Relaxed structures: SnS on PtTeSe

In the stack, the two sheets are strained by up to about 3% to share a cell.

The stack (Pt8S12Se8Sn12Te8), relaxed in r2SCAN+rVV10:
48
Lattice="7.7999 0 0 -3.8999 13.1597 0 0 0 22.8249" pbc="T T F"
Te 1.95 1.084 7.021
Te 5.85 1.084 7.021
Te -0.001 4.346 7.012
Te 3.899 4.346 7.012
Te -1.941 7.653 7.005
Te 1.958 7.653 7.005
Te -0.017 10.961 7.005
Te 3.883 10.961 7.005
Pt -0.002 0.01 8.43
Pt 3.898 0.01 8.43
Pt 1.949 3.292 8.44
Pt 5.849 3.292 8.44
Pt 0.004 6.565 8.414
Pt 3.904 6.565 8.414
Pt -1.962 9.875 8.411
Pt 1.938 9.875 8.411
Se 1.959 5.497 9.734
Se 5.859 5.497 9.734
Se -0.015 8.78 9.701
Se 3.885 8.78 9.701
Se -1.957 12.086 9.731
Se 1.943 12.086 9.731
Se 0.002 2.219 9.752
Se 3.902 2.219 9.752
Sn 0.295 4.328 12.825
Sn 4.195 4.328 12.825
Sn -3.583 13.102 12.845
Sn 0.317 13.102 12.845
Sn 0.328 8.752 12.939
Sn 4.228 8.752 12.939
S 2.247 2.573 13.242
S 6.147 2.573 13.242
S -1.621 6.963 13.236
S 2.279 6.963 13.236
S -1.634 11.336 13.28
S 2.266 11.336 13.28
S 0.308 0.401 15.401
S 4.208 0.401 15.401
S 0.316 4.779 15.39
S 4.216 4.779 15.39
S 0.309 9.159 15.504
S 4.209 9.159 15.504
Sn 2.257 2.153 15.803
Sn 6.157 2.153 15.803
Sn -1.635 6.529 15.797
Sn 2.265 6.529 15.797
Sn -1.637 10.932 15.838
Sn 2.263 10.932 15.838
